Relaxed surfaces of AlAsGe2 (Pmm2)

Miller indices refer to the conventional cell with roughly a = 4.0 Å, b = 20.1 Å, c = 5.7 Å. A slab's termination, or an adsorbate's site, needn't be the most stable one. Unless it was free, the lattice is the bulk crystal's, which may come from another functional.

A (010) slab (5 Al, 5 As and 10 Ge atoms), relaxed in r2SCAN with the first 8 atoms held:
20
Lattice="4.015 0 0 0 5.6849 0 0 0 32.0574" pbc="T T F"
As 0 1.379 12.991
Al 2.007 2.794 13.005
Al 0 0 15.027
As 2.007 4.249 15.006
Ge 0 1.489 16.999
Ge 2.007 2.904 17.086
Ge 0 0.141 19.044
Ge 2.007 4.405 19.042
As 2.007 4.065 6.774
Al 0 5.229 7.444
Al 2.007 2.825 8.902
As 0 1.398 8.995
As 2.007 4.204 10.98
Al 0 5.637 11.004
Ge 2.007 2.959 21.038
Ge 0 1.529 21.075
Ge 0 0.157 23.121
Ge 2.007 4.403 23.062
Ge 2.007 2.527 24.6
Ge 0 1.313 25.377

A (010) slab (10 Al, 10 As and 20 Ge atoms), relaxed in r2SCAN:
40
Lattice="4.015 0 0 0 11.3698 0 0 0 34.0301" pbc="T T F"
As 2.007 9.769 6.794
Al 0 10.836 7.47
As 0 6.918 8.683
Al 2.007 8.306 8.849
As 0 1.459 8.915
Al 2.007 2.636 9.518
Al 0 5.899 10.845
As 2.007 9.916 10.878
Al 0 11.343 11.045
As 2.007 4.431 11.079
Ge 0 7.249 12.933
Ge 0 1.547 12.971
Ge 2.007 8.669 13.024
Ge 2.007 2.968 13.097
Ge 0 0.202 15.023
Ge 2.007 4.482 15.04
Ge 0 5.903 14.987
Ge 2.007 10.155 14.99
Ge 0 1.617 17.026
Ge 2.007 3.036 17.036
Ge 0 7.302 17.004
Ge 2.007 8.721 16.994
Ge 0 0.218 19.043
Ge 2.007 4.47 19.04
Ge 0 5.887 19.007
Ge 2.007 10.167 18.99
Ge 2.007 8.653 20.933
Ge 2.007 2.984 21.006
Ge 0 1.564 21.097
Ge 0 7.232 21.059
Al 0 5.658 22.985
As 2.007 10.116 22.951
Al 0 0.214 23.185
As 2.007 4.231 23.153
Al 2.007 8.321 24.512
As 0 7.144 25.115
Al 2.007 2.621 25.181
As 0 1.233 25.347
Al 0 5.151 26.56
As 2.007 4.084 27.236

A (152) slab (30 Al, 30 As and 60 Ge atoms), relaxed in r2SCAN with the first 40 atoms held:
120
Lattice="9.8386 0 0 -3.2928 23.2156 0 0 0 24.1071" pbc="T T F"
As 7.363 0.008 11.01
As 4.066 2.344 10.992
Al 6.522 2.334 10.981
As 0.787 4.653 10.988
Al 3.245 4.653 10.986
Al -0.04 6.978 10.982
As 7.343 6.964 10.979
As 4.078 9.277 11.001
Al 6.546 9.29 11.021
Ge 0.844 11.55 11.05
Ge 0.015 20.811 11.029
Al 6.538 23.199 11.01
Ge 3.3 11.628 11.089
Ge 0.065 13.871 11.118
Ge 7.445 13.869 11.118
Ge 4.156 16.192 11.106
Ge 6.615 16.193 11.105
Ge 0.883 18.504 11.113
Ge 3.342 18.503 11.112
Ge -2.44 20.883 11.077
As 0.789 1.184 13.002
Al 3.245 1.175 12.991
Al -0.032 3.494 12.996
As 7.348 3.493 12.997
As 4.066 5.805 12.989
Al 6.522 5.819 12.991
As 0.801 8.118 13.01
Al 3.269 8.13 13.031
Ge 6.577 19.652 13.039
Al 3.261 22.04 13.019
As 0.793 22.064 13.02
Ge 7.406 10.391 13.06
Ge 0.023 10.469 13.098
Ge 4.168 12.71 13.127
Ge 6.627 12.712 13.128
Ge 0.879 15.033 13.115
Ge 3.338 15.034 13.115
Ge -2.394 17.345 13.123
Ge 0.065 17.344 13.121
Ge 4.121 19.724 13.087
Ge 7.23 13.671 6.701
Ge 3.531 18.845 6.657
Ge -2.638 20.634 6.701
Ge 3.91 22.937 6.684
As 3.955 2.232 6.762
As 0.679 4.515 6.769
As 7.244 6.859 6.78
As 3.951 9.139 6.755
As 0.69 11.503 6.808
Al 6.265 1.925 7.439
Al 2.992 4.326 7.44
Al -0.285 6.616 7.433
Al 6.259 8.958 7.439
Ge 6.231 22.817 7.43
Al 3.038 11.259 7.453
Ge -0.267 13.602 7.492
Ge 6.536 15.926 7.473
Ge 4.259 16.603 7.478
Ge 1.194 18.796 7.465
Ge -0.296 20.681 7.504
Al 3.279 1.234 8.905
Al -0.037 3.508 8.903
Al 6.543 5.825 8.908
Al 3.254 8.16 8.906
As 0.788 1.165 8.976
As 7.34 3.496 8.968
As 4.078 5.842 8.993
As 0.794 8.139 8.97
Al -0.002 10.464 8.964
As 7.367 10.457 8.996
Ge 4.167 12.737 9.034
Ge 6.627 12.825 9.034
Ge 4.106 19.602 9.042
Ge 6.639 19.736 9.032
Ge 3.335 21.991 8.952
Ge 0.879 15.026 9.093
Ge 3.325 15.025 9.084
Ge 0.097 17.348 9.097
Ge -2.349 17.428 9.103
Ge 0.854 22.119 9.087
As 7.366 0.049 15.006
As 4.092 2.356 14.995
As 0.802 4.685 14.993
As 7.407 6.985 15.003
Ge 4.172 9.278 15.048
As -2.471 20.922 15.025
Al 9.831 0.036 15.063
Al 6.556 2.372 15.082
Al 3.26 4.678 15.052
Al 0.047 7.04 15.132
Ge 6.623 9.336 15.147
Ge 0.91 11.559 15.141
Ge 7.457 13.918 15.126
Ge 4.198 16.223 15.128
Ge 3.313 18.517 15.082
Ge 0.855 18.597 15.106
Al 0.005 20.923 15.111
Ge 3.379 11.595 15.188
Ge 0.084 13.886 15.164
Ge 6.665 16.244 15.21
Al -0.259 3.154 16.538
Al 6.312 5.481 16.548
Al 2.997 21.723 16.539
Al 3.019 0.845 16.551
Ge 3.019 7.84 16.591
Ge 6.372 12.367 16.648
Ge -0.207 17.023 16.624
Al 6.342 19.347 16.609
Ge -0.163 10.018 16.673
Ge 3.09 14.697 16.65
As 0.702 1.039 17.204
As 7.269 3.374 17.219
As 3.982 5.697 17.196
As 3.981 19.606 17.21
As 0.7 21.974 17.24
Ge 0.733 7.885 17.446
Ge 7.316 10.202 17.412
Ge 4.041 12.559 17.433
Ge 0.742 14.871 17.399
Ge 7.319 17.198 17.435

A (021) slab (30 Al, 30 As and 60 Ge atoms), relaxed in r2SCAN with the first 52 atoms held:
120
Lattice="8.0299 0 0 0 23.1017 0 0 0 28.4219" pbc="T T F"
Ge 0 13.365 11.171
Ge 4.015 13.365 11.171
Ge 0 15.808 11.339
Ge 4.015 15.808 11.339
Ge 2.007 6.733 11.564
Ge 6.022 6.733 11.564
Ge 2.007 9.174 11.909
Ge 6.022 9.174 11.909
Al 0 23.081 11.999
Al 4.015 23.081 11.999
As 0 2.418 12.253
As 4.015 2.418 12.253
Ge 2.007 16.429 12.613
Ge 6.022 16.429 12.613
As 2.007 18.903 12.761
As 6.022 18.903 12.761
Ge 0 9.875 13.145
Ge 4.015 9.875 13.145
Ge 0 12.313 13.384
Ge 4.015 12.313 13.384
Al 2.007 3.126 13.478
Al 6.022 3.126 13.478
As 2.007 5.584 13.76
As 6.022 5.584 13.76
Al 0 19.591 14.02
Al 4.015 19.591 14.02
As 0 22.041 14.219
As 4.015 22.041 14.219
Ge 2.007 13.012 14.62
Ge 6.022 13.012 14.62
Ge 2.007 15.465 14.883
Ge 6.022 15.465 14.883
Al 0 6.309 14.999
Al 4.015 6.309 14.999
Ge 0 8.759 15.324
Ge 4.015 8.759 15.324
Al 2.007 22.726 15.458
Al 6.022 22.726 15.458
As 2.007 2.079 15.713
As 6.022 2.079 15.713
Ge 0 16.163 16.12
Ge 4.015 16.163 16.12
Ge 0 18.606 16.288
Ge 4.015 18.606 16.288
Ge 2.007 9.531 16.513
Ge 6.022 9.531 16.513
Al 0 2.778 16.948
Al 4.015 2.778 16.948
Ge 2.007 11.972 16.857
Ge 6.022 11.972 16.857
As 0 5.216 17.201
As 4.015 5.216 17.201
Ge 6.014 5.242 6.948
As 0.001 0.036 7.009
As 4.017 0.015 7.012
Ge 2.02 5.241 6.954
Ge 1.421 13.675 7.495
As 2 16.128 7.543
As 6.08 16.105 7.674
Ge 0.003 6.457 7.884
Ge 4.018 6.479 7.908
Al 2.012 0.922 8.115
Al 6.021 0.921 8.123
Ge 7.017 13.999 8.17
As 2.01 3.294 8.737
As 6.022 3.297 8.736
Ge 0.039 8.713 8.816
Ge 3.993 8.748 8.819
Al 0.002 21.646 8.822
Al 4.016 21.572 8.786
Al 3.973 16.464 8.924
Al 0.114 16.654 8.956
As 4.017 19.206 9.215
As 0 19.284 9.226
Ge 2.004 10.049 9.592
Ge 6.042 9.959 9.571
Ge 1.978 12.695 9.793
Ge 6.016 12.534 9.885
Al 0.001 3.64 10.084
Al 4.016 3.634 10.087
Ge 0.001 6.12 10.37
Ge 4.015 6.105 10.382
Al 2.016 19.825 10.524
Al 6.014 19.827 10.523
As 2.015 22.424 10.542
As 6.016 22.432 10.533
Ge 1.998 19.111 17.61
Ge 6.031 19.143 17.588
As 1.981 21.626 17.649
As 6.044 21.645 17.771
Ge 4.024 12.573 18.102
Ge 8.022 12.575 18.097
Ge 4.031 15.034 18.276
Ge 8.016 15.035 18.276
Al 2.076 5.992 18.504
Al 5.955 5.988 18.504
As 2.008 8.578 18.824
As 6.021 8.57 18.823
As 4.01 1.498 19.108
Al 3.954 22.05 19.054
Al 0.06 22.204 19.113
As 0.001 1.77 19.254
Al 4.019 9.895 19.595
Al 8.025 9.896 19.586
Ge 2.009 15.306 19.638
Ge 6.023 15.425 19.679
Al 2.147 2.842 19.851
Al 5.88 2.833 19.85
Ge 2.004 17.814 19.899
Ge 6.025 18.037 19.88
Ge 0.096 19.192 20.537
Ge 3.919 19.188 20.539
Ge 4.021 12.142 20.585
Ge 8.021 12.141 20.582
As 2.746 5.002 20.73
As 5.286 4.995 20.729
Ge 0.719 21.328 21.368
Ge 3.307 21.327 21.371
Ge 2.005 13.409 21.466
Ge 6.022 13.437 21.484

A (100) slab (30 Al, 30 As and 60 Ge atoms), relaxed in r2SCAN:
120
Lattice="11.3698 0 0 0 20.1101 0 0 0 25.9649" pbc="T T F"
As 10.036 0 6.738
Ge 10.181 8.089 6.696
Ge 10.181 12.021 6.696
As 10.027 4.08 6.811
As 10.027 16.03 6.811
Al 8.963 2.006 7.47
Ge 8.936 6.123 7.51
Ge 8.905 10.055 7.541
Ge 8.936 13.987 7.51
Al 8.963 18.104 7.47
As 1.532 1.965 8.686
Ge 5.428 8.093 8.651
Ge 1.779 10.055 8.721
Ge 5.428 12.017 8.651
As 1.532 18.145 8.686
Al 0.087 0 8.82
Ge 0.168 8.143 8.835
Ge 0.168 11.967 8.835
Al 0.037 3.851 8.879
Ge 7.005 6.214 8.949
Ge 6.919 10.055 8.922
Ge 7.005 13.896 8.949
Al 0.037 16.259 8.879
As 7.013 2.019 8.965
As 7.013 18.091 8.965
Ge 1.207 6.018 9.265
Ge 1.207 14.093 9.265
Al 5.897 4.119 9.445
Al 5.897 15.991 9.445
Al 5.839 0 9.5
Al 2.592 2.014 10.833
Ge 8.617 10.055 10.83
Al 2.592 18.096 10.833
As 9.911 0 10.867
As 9.912 4.014 10.915
Ge 8.573 6.117 10.943
Ge 4.388 8.109 10.906
Ge 10.132 8.059 10.946
Ge 4.388 12.001 10.906
Ge 10.132 12.051 10.946
Ge 8.573 13.994 10.943
As 9.912 16.096 10.915
As 4.09 4.003 11.026
Ge 2.861 6.175 11.031
Ge 2.866 10.055 10.959
Ge 2.861 13.935 11.031
As 4.09 16.108 11.026
As 4.061 0 11.064
Al 8.486 1.999 11.064
Al 8.486 18.111 11.064
Al 11.245 0 12.916
Ge 7.096 6.016 12.929
Ge 5.78 8.076 12.94
Ge 7.238 10.055 12.929
Ge 5.78 12.034 12.94
Ge 7.096 14.094 12.929
Al 5.56 0 13.049
As 1.308 1.993 12.956
As 6.993 1.993 13.009
Al 5.606 4.031 13.011
Al 11.291 4.031 12.954
Ge 1.411 6.016 13.036
Ge 0.095 8.076 13.025
Ge 1.554 10.055 13.036
Ge 0.095 12.034 13.025
Ge 1.411 14.094 13.036
Al 5.606 16.079 13.011
Al 11.291 16.079 12.954
As 1.308 18.117 12.956
As 6.993 18.117 13.009
As 9.746 0 14.901
Al 2.801 1.999 14.901
As 9.775 4.003 14.939
Ge 8.546 6.175 14.934
Ge 8.546 13.935 14.934
As 9.775 16.108 14.939
Al 2.801 18.111 14.901
As 4.227 4.014 15.05
Ge 2.888 6.117 15.022
Ge 4.447 8.059 15.019
Ge 8.551 10.055 15.006
Ge 4.447 12.051 15.019
Ge 2.888 13.994 15.022
As 4.227 16.096 15.05
As 4.226 0 15.098
Al 8.277 2.014 15.131
Ge 10.073 8.109 15.059
Ge 2.932 10.055 15.135
Ge 10.073 12.001 15.059
Al 8.277 18.096 15.131
Al 0.154 0 16.465
Al 0.212 4.119 16.52
Al 0.212 15.991 16.52
Ge 6.892 6.018 16.7
Ge 6.892 14.093 16.7
As 1.328 2.019 17
Ge 1.32 6.214 17.016
Ge 1.234 10.055 17.043
Ge 1.32 13.896 17.016
As 1.328 18.091 17
Al 5.772 0 17.145
Al 5.721 3.851 17.086
Ge 5.853 8.143 17.129
Ge 5.853 11.967 17.129
Al 5.721 16.259 17.086
Ge 7.464 10.055 17.244
As 7.217 1.965 17.279
Ge 11.113 8.093 17.314
Ge 11.113 12.017 17.314
As 7.217 18.145 17.279
Ge 3.22 10.055 18.424
Al 3.278 2.006 18.495
Ge 3.251 6.123 18.455
Ge 3.251 13.987 18.455
Al 3.278 18.104 18.495
As 4.352 0 19.227
As 4.342 4.08 19.154
As 4.342 16.03 19.154
Ge 4.496 8.089 19.269
Ge 4.496 12.021 19.269

A (150) slab (40 Al, 40 As and 80 Ge atoms), relaxed in r2SCAN:
160
Lattice="11.3698 0 0 0 28.415 0 0 0 25.3241" pbc="T T F"
Ge 7.654 1.972 6.725
As 7.728 7.498 6.84
As 9.383 9.409 6.822
As 7.657 13.237 6.808
As 9.491 3.77 6.893
As 9.448 15.034 6.853
Ge 7.714 18.904 7.005
Ge 9.61 20.45 7.73
Ge 9.652 26.386 7.818
Ge 7.52 24.981 7.855
Ge 2.344 17.638 7.997
Al 8.492 11.337 8.236
Ge 2.348 23.214 8.204
Ge 3.459 27.913 8.17
Al 8.623 5.619 8.316
Ge 8.602 16.928 8.343
Ge 8.537 0.17 8.423
Al 5.814 2.907 8.393
Al 11.248 14.152 8.396
Al 6.111 13.926 8.522
Ge 0.431 19.571 8.504
Al 10.937 3.123 8.649
Al 6.281 8.119 8.63
Al 10.841 8.82 8.619
Al 1.857 12.252 8.56
Ge 8.619 22.74 8.6
Ge 0.385 25.213 8.615
Al 3.816 4.743 8.659
Ge 6.105 19.622 8.681
Ge 5.322 25.945 8.675
Ge 1.371 15.834 9.531
As 4.334 7.018 9.627
As 1.416 9.956 9.551
As 4.14 12.824 9.556
As 4.416 1.289 9.74
As 1.55 4.173 9.704
Ge 4.109 18.533 9.66
As 7.081 10.038 9.817
As 9.915 12.663 9.807
Ge 7.056 15.752 9.79
Ge 9.972 18.413 9.838
Ge 1.467 21.439 9.786
Ge 4.137 24.089 9.847
Ge 1.654 27.019 9.777
As 7.162 4.34 9.9
As 10.023 6.954 9.876
Ge 7.322 26.905 9.937
As 10.038 1.336 9.994
Ge 7.105 21.397 10.002
Ge 10.103 24.06 10.081
Al 2.872 8.51 11.036
Ge 2.798 14.414 11.043
Al 5.557 11.441 11.115
Ge 8.522 14.237 11.147
Al 2.905 2.648 11.188
Al 0.162 5.616 11.25
Al 8.554 8.516 11.2
Al 0.005 11.286 11.182
Ge 0.078 17.03 11.237
Ge 5.65 17.193 11.157
Ge 2.892 20.035 11.232
Al 8.573 2.877 11.3
Al 5.729 5.707 11.275
Ge 8.543 19.833 11.313
Ge 2.812 25.519 11.346
Al 0.131 28.258 11.27
Al 5.769 28.412 11.297
Ge 0.087 22.587 11.445
Ge 5.663 22.817 11.353
Ge 8.613 25.451 11.445
Ge 1.449 12.814 12.444
As 4.275 9.928 12.519
Ge 7.083 12.815 12.494
Ge 4.284 15.714 12.531
As 4.317 4.201 12.609
As 1.541 7.114 12.576
As 7.128 7.162 12.648
As 9.977 9.908 12.635
Ge 9.998 15.589 12.582
Ge 1.448 18.516 12.614
As 1.444 1.348 12.676
As 7.226 1.395 12.748
As 10.002 4.309 12.715
Ge 7.132 18.409 12.71
Ge 4.313 21.336 12.742
As 4.292 27.017 12.689
Ge 9.968 21.211 12.793
Ge 1.398 24.11 12.83
As 9.959 26.997 12.805
Ge 7.134 24.111 12.88
Ge 2.928 11.474 13.879
Ge 5.772 14.338 13.88
Al 0.044 2.803 14.049
Al 2.888 5.632 14.024
Al 0.084 8.512 14.027
Ge 8.497 11.405 13.978
Ge 11.348 14.108 13.971
Ge 2.858 17.091 14.011
Al 5.846 2.894 14.074
Al 8.59 5.862 14.137
Al 5.815 8.666 14.054
Ge 8.576 16.89 14.092
Ge 5.763 19.895 14.087
Al 5.69 25.639 14.142
Al 2.869 28.408 14.125
Ge 11.335 19.732 14.167
Ge 2.837 22.687 14.177
Al 11.242 25.483 14.209
Al 8.557 0 14.288
Ge 8.483 22.51 14.281
Ge 4.418 12.865 15.243
As 4.353 7.174 15.33
Ge 1.42 15.527 15.322
As 4.338 1.555 15.448
As 1.477 4.17 15.424
Ge 1.637 10.02 15.387
Ge 7.339 9.905 15.547
Ge 9.822 12.836 15.477
Ge 7.152 15.486 15.538
Ge 4.287 18.511 15.486
Ge 1.371 21.172 15.534
As 4.23 24.261 15.518
As 1.396 26.886 15.507
As 7.234 4.336 15.62
As 10.101 7.22 15.584
As 10.019 1.492 15.697
Ge 9.794 18.392 15.664
Ge 7.056 21.091 15.793
As 9.824 24.101 15.768
As 7.101 26.969 15.773
Ge 11.007 10.98 16.649
Ge 0.421 17.303 16.643
Al 0.596 0.391 16.694
Al 9.501 3.766 16.665
Al 5.252 5.386 16.675
Ge 6.07 11.712 16.709
Ge 2.934 14.185 16.724
Al 5.156 28.105 16.705
Ge 6.116 17.353 16.82
Al 0.426 22.999 16.802
Al 7.542 24.673 16.764
Al 0.129 5.603 16.931
Ge 2.852 8.34 16.901
Al 5.563 22.773 16.928
Al 2.938 2.891 17.008
Ge 2.917 19.996 16.982
Ge 8.033 13.711 17.12
Al 2.807 25.588 17.088
Ge 9.144 9.012 17.154
Ge 8.029 19.286 17.327
Ge 3.967 10.539 17.506
Ge 1.835 11.944 17.469
Ge 3.925 16.475 17.594
Ge 2.029 18.021 18.319
As 3.806 4.74 18.431
As 2.044 1.012 18.484
As 3.763 21.891 18.472
As 1.972 23.687 18.516
As 3.698 27.515 18.503
Ge 1.97 6.537 18.599
